Relaxed surfaces of La4Pt2Bi (I-42d)

Miller indices refer to the conventional cell with roughly a = 9.3 Å, c = 9.3 Å. A slab's termination, or an adsorbate's site, needn't be the most stable one. Unless it was free, the lattice is the bulk crystal's, which may come from another functional.

A (101) slab (4 Bi, 16 La and 8 Pt atoms), relaxed in r2SCAN with the first 11 atoms held:
28
Lattice="8.2535 0 0 2.5233 7.8583 0 0 0 28.1188" pbc="T T F"
Pt 1.682 4.236 11.773
La 8.863 7.193 12.06
La 3.739 1.996 12.629
La 5.109 5.89 12.692
La 7.865 3.571 13.5
Bi 0.684 0.499 13.643
Pt 7.597 6.671 14.475
Bi 4.81 3.508 15.307
La 2.213 5.467 15.451
La 6.578 0.943 16.259
La 2.451 1.057 16.322
Pt 2.214 2.833 8.21
Bi 9.76 7.188 8.526
La 4.661 1.234 8.884
La 7.733 4.675 9.572
La 3.441 4.839 9.713
La 1.016 1.297 10.183
Pt 6.009 7.303 10.549
Pt 5.811 3.178 11.056
La 6.806 5.61 16.892
Pt 9.357 3.786 17.399
Pt 3.256 7.276 17.891
Pt 4.933 0.599 18.409
La 4.023 3.577 18.585
La 7.995 2.201 19.159
La 9.393 6.191 19.394
La 5.451 7.593 19.963
Bi 6.463 4.674 20.547

A (112) slab (6 Bi, 24 La and 12 Pt atoms), relaxed in r2SCAN with the first 14 atoms held:
42
Lattice="8.2535 0 0 0 13.7542 0 0 0 26.2578" pbc="T T F"
La 1.755 4.258 11.622
La 5.882 6.058 11.622
La 4.647 11.97 11.739
La 0.52 12.1 11.739
Pt 2.024 1.073 12.269
Pt 6.151 9.243 12.269
La 4.512 2.619 13.452
Pt 7.939 4.511 13.455
Pt 3.812 5.804 13.455
La 0.385 7.697 13.452
Bi 6.414 0 13.813
Bi 2.287 10.316 13.813
La 0.758 1.784 14.635
La 4.885 8.531 14.635
La 4.159 10.881 8.049
La 0.033 13.189 8.049
La 7.648 4.189 8.138
La 3.522 6.127 8.138
Pt 0.891 2.183 9.131
Pt 5.018 8.133 9.131
Bi 4.798 3.612 9.634
Bi 0.672 6.704 9.634
Pt 2.071 11.397 9.618
Pt 6.198 12.672 9.618
La 3.245 0.702 9.736
La 7.371 9.614 9.736
La 7.157 1.651 11.02
La 3.03 8.665 11.02
La 7.463 11.035 15.131
La 3.337 13.035 15.131
La 2.291 5.106 15.748
La 6.418 5.21 15.748
Pt 3.544 2.11 16.084
Pt 7.67 8.205 16.084
Pt 4.731 11.524 17.029
Pt 0.604 12.546 17.029
La 6.301 0.442 17.169
La 2.175 9.874 17.169
Bi 8.216 3.172 17.637
Bi 4.089 7.143 17.637
La 2.069 0.745 18.172
La 6.196 9.571 18.172

A (101) slab (8 Bi, 32 La and 16 Pt atoms), relaxed in r2SCAN with the first 22 atoms held:
56
Lattice="8.2535 0 0 3.207 15.7167 0 0 0 28.9507" pbc="T T F"
La 7.035 1.619 12.06
La 4.512 9.477 12.06
La 8.773 4.909 12.629
La 6.25 12.767 12.629
La 4.647 4.795 12.692
La 10.377 12.653 12.692
La 3.281 1.461 13.5
La 9.011 9.319 13.5
Bi 6.414 7.36 13.643
Bi 3.891 15.218 13.643
Pt 6.151 2.665 14.475
Pt 3.628 10.523 14.475
Bi 2.287 4.351 15.307
Bi 8.017 12.209 15.307
La 3.359 7.423 15.451
La 9.089 15.281 15.451
La 0.385 1.884 16.259
La 7.486 5.848 16.322
La 6.115 9.742 16.259
La 4.962 13.706 16.322
La 4.885 3.187 16.891
La 2.361 11.045 16.891
Pt 9.108 6.604 8.183
Bi 7.31 0.743 8.461
Bi 4.769 8.549 8.489
La 8.335 3.788 8.874
La 5.767 11.47 8.983
La 4.38 2.154 9.615
La 10.03 9.843 9.564
La 3.09 6.083 9.757
La 9.021 13.906 9.777
La 7.309 7.309 10.168
La 4.703 15.291 10.369
Pt 3.763 12.324 10.534
Pt 6.32 4.389 10.589
Pt 7.991 11.155 11.034
Pt 2.242 3.266 11.072
Pt 7.643 15.464 11.585
Pt 2.027 7.603 11.79
Pt 9.558 8.136 17.142
Pt 3.919 0.135 17.355
Pt 5.393 7.003 17.91
Pt 11.138 14.84 17.874
Pt 7.826 3.326 18.396
Pt 5.226 11.205 18.4
La 7.774 13.003 18.573
La 2.037 5.163 18.786
La 2.04 0.961 19.154
La 7.773 8.68 19.198
La 6.228 0.813 19.356
La 3.505 8.551 19.375
La 3.827 12.858 19.962
La 6.595 5.075 20.066
Bi 4.031 3.133 20.496
Bi 9.583 11.048 20.483
Pt 9.053 6.713 20.714

A (213) slab (10 Bi, 40 La and 20 Pt atoms), relaxed in r2SCAN with the first 24 atoms held:
70
Lattice="8.2535 0 0 -2.5233 20.9788 0 0 0 27.9673" pbc="T T F"
La 4.279 12.621 11.75
Bi 3.207 1.378 12.183
La 5.804 3.282 12.668
Bi 4.81 18.976 12.806
La 3.043 6.828 12.936
La 2.908 16.334 12.926
La 7.17 6.7 12.96
Pt 4.547 9.606 12.963
Pt 6.335 14.474 13.272
Pt 2.208 13.203 13.506
La -1.218 11.341 13.846
La 0.152 0.865 13.917
La -0.846 17.37 13.938
Pt 0.421 4.115 13.975
La 1.755 20.074 14.243
Bi 0.684 8.831 14.676
La 3.281 10.735 15.161
Bi 4.81 5.449 15.299
La 2.908 2.808 15.419
La 0.52 14.281 15.429
La 4.647 14.152 15.453
Pt 2.024 17.058 15.456
Pt 6.335 0.948 15.765
Pt -0.315 20.655 15.999
Bi 1.487 4.015 7.692
La 0.207 1.07 8.128
La 5.556 13.169 8.225
La 1.607 12.315 8.322
Pt 0.725 20.677 8.574
Pt -0.562 14.915 8.654
La 0.996 17.466 8.733
Pt 5.443 19.245 8.718
La 2.552 6.795 8.998
La 4.039 2.417 9.077
La 6.852 5.21 9.191
Pt 3.566 10.773 9.312
Bi 3.089 14.99 9.382
Pt 6.928 2.265 10.161
Bi -0.873 11.446 10.213
La 5.769 16.726 10.175
La 3.214 20.403 10.305
La 5.525 8.831 10.511
Pt 0.604 7.01 10.821
La -0.946 20.032 10.765
Pt 4.736 5.783 10.914
La 1.218 3.888 11.341
La 0.152 14.339 11.447
Pt 0.393 17.498 11.44
La 1.702 9.898 11.473
La 5.878 8.364 16.194
La 4.547 18.857 16.244
La 7.342 3.802 16.407
La 1.738 6.337 16.439
Pt 6.164 11.419 16.644
La 0.496 18.321 17.428
Bi -1.943 16.169 17.578
Pt 1.981 3.695 17.929
La 4.781 0.809 17.969
La 0.539 0.924 17.98
La 0.626 9.647 18.009
Pt 7.354 6.98 18.137
Pt 3.205 8.187 18.068
Bi 2.268 12.809 18.13
La 3.119 16.081 18.268
La -1.028 13.161 18.487
La 4.692 5.543 18.696
Pt 3.069 18.959 18.676
La 4.53 10.434 18.869
Bi 6.573 2.969 19.719
La 0.549 5.329 19.719
